Relaxed surfaces of SbSc3Te2 (R-3m)

Miller indices refer to the conventional cell with roughly a = 4.1 Å, c = 30.2 Å. A slab's termination, or an adsorbate's site, needn't be the most stable one. Unless it was free, the lattice is the bulk crystal's, which may come from another functional.

A (01-12) slab (5 Sb, 15 Sc and 10 Te atoms), relaxed in PBEsol:
30
Lattice="4.0905 0 0 0 10.4456 0 0 0 31.7798" pbc="T T F"
Te 0 2.204 7.475
Sc 2.045 0.266 8.419
Sb 0 8.763 8.765
Sc 2.045 3.426 9.107
Sc 2.045 7.125 9.88
Te 0 5.047 10.457
Te 2.045 1.358 11.025
Sc 0 9.799 11.592
Sc 0 2.853 12.426
Sb 2.045 8.052 12.497
Sc 0 6.205 13.201
Te 2.045 4.225 13.965
Te 0 0.611 14.332
Sc 2.045 9.081 15.133
Sc 2.045 2.019 15.89
Sb 0 7.242 15.89
Sc 2.045 5.403 16.647
Te 0 3.427 17.448
Te 2.045 10.259 17.814
Sc 0 8.279 18.579
Sb 2.045 6.432 19.283
Sc 0 1.185 19.353
Sc 0 4.685 20.188
Te 2.045 2.68 20.754
Te 0 9.437 21.323
Sc 2.045 7.359 21.899
Sc 2.045 0.612 22.673
Sb 0 5.721 23.015
Sc 2.045 3.773 23.36
Te 0 1.834 24.305

A (01-15) slab (10 Sb, 30 Sc and 20 Te atoms), relaxed in PBEsol:
60
Lattice="8.181 0 0 2.0453 11.764 0 0 0 30.2201" pbc="T T F"
Sc 6.124 1.174 8.072
Te 8.185 10.267 8.51
Te 4.089 10.427 8.544
Sb 4.109 6.292 8.725
Sb 8.166 6.399 8.742
Sc 2.142 8.273 8.992
Sc 6.044 8.29 8.995
Te 4.001 2.381 9.274
Te 8.271 2.356 9.266
Sc 2.007 4.541 9.404
Sc 6.176 4.455 9.43
Sc 2.027 11.378 10.394
Sc 6.154 11.387 10.393
Sc 4.089 6.622 11.721
Sc 8.182 6.622 11.722
Te 2.047 8.754 11.762
Te 6.135 8.756 11.765
Sc 4.084 2.664 12.227
Sc 8.188 2.666 12.225
Sb 2.046 4.668 12.16
Sb 6.135 4.667 12.181
Te 2.045 0.507 12.309
Te 6.137 0.516 12.319
Sc 8.185 9.641 13.634
Sc 4.087 9.654 13.618
Te 4.091 6.957 14.723
Te 8.181 6.953 14.722
Sc 6.134 4.847 15.003
Sc 2.047 4.85 14.975
Sb 4.091 2.875 15.11
Sb 8.181 2.875 15.11
Sc 2.047 0.903 15.217
Sc 6.134 0.899 15.246
Te 2.045 10.56 15.498
Te 6.135 10.556 15.497
Sc 2.042 7.872 16.587
Sc 6.139 7.859 16.602
Te 2.044 5.233 17.901
Te 6.136 5.242 17.911
Sb 2.046 1.082 18.039
Sc 4.097 3.085 17.993
Sc 8.174 3.083 17.995
Sb 6.135 1.081 18.06
Te 4.091 8.757 18.455
Te 8.18 8.759 18.458
Sc 2.045 10.891 18.498
Sc 6.137 10.891 18.499
Sc 4.072 6.126 19.827
Sc 8.199 6.135 19.826
Sc 6.174 1.208 20.816
Sc 2.006 1.294 20.79
Te 4.18 3.368 20.946
Te 8.092 3.393 20.954
Sc 4.183 9.223 21.225
Sc 8.084 9.24 21.228
Sb 2.061 11.114 21.478
Sb 6.117 11.221 21.495
Te 6.137 7.086 21.676
Te 2.041 7.246 21.711
Sc 2.057 4.575 22.149

A (01-18) slab (5 Sb, 15 Sc and 10 Te atoms), relaxed in PBEsol:
30
Lattice="4.0905 0 0 0 13.8843 0 0 0 26.4101" pbc="T T F"
Te 0 4.858 7.407
Sb 0 8.987 7.778
Sc 2.045 6.934 7.921
Sc 0 2.094 8.253
Te 0 13.103 8.349
Sc 2.045 10.88 8.375
Te 2.045 2.608 10.1
Sc 0 4.727 10.355
Sc 2.045 13.6 10.48
Sb 2.045 6.689 10.674
Sc 0 8.672 10.761
Te 2.045 10.745 11.191
Te 0 0.144 12.601
Sc 2.045 2.249 12.973
Sb 0 4.243 13.205
Sc 0 11.185 13.205
Sc 2.045 6.238 13.437
Te 0 8.343 13.809
Te 2.045 11.626 15.219
Sc 0 13.699 15.649
Sb 2.045 1.798 15.736
Sc 2.045 8.771 15.931
Sc 0 3.759 16.055
Te 2.045 5.879 16.31
Sc 2.045 11.49 18.035
Te 0 9.268 18.061
Sc 0 6.392 18.157
Sc 2.045 1.553 18.489
Sb 0 13.384 18.632
Te 0 3.628 19.003

A (10-11) slab (4 Sb, 12 Sc and 8 Te atoms), relaxed in PBEsol with the first 10 atoms held:
24
Lattice="4.0905 0 0 -2.0453 10.2434 0 0 0 29.5485" pbc="T T F"
Sb 2.045 0.408 12.326
Te 0 3.893 13.111
Sc 2.045 9.199 13.684
Sc 2.045 5.734 14.086
Sc 2.045 2.27 14.488
Te 0 7.576 15.061
Sb 0 0.817 15.845
Te 2.045 4.301 16.63
Sc 0 9.607 17.203
Sc 0 6.143 17.605
Sc 2.045 1.288 8.132
Sb 2.045 9.771 8.505
Te 2.045 3.671 9.524
Sc 0 8.843 10.247
Sc 0 5.317 10.75
Sc 0 1.781 10.78
Te 2.045 7.183 11.523
Sc 0 2.636 18.07
Te 2.045 7.992 18.448
Sb 2.045 1.277 19.525
Te 0 4.727 20.158
Sc 2.045 9.856 20.565
Sc 2.045 6.59 20.878
Te 0 8.323 22.045
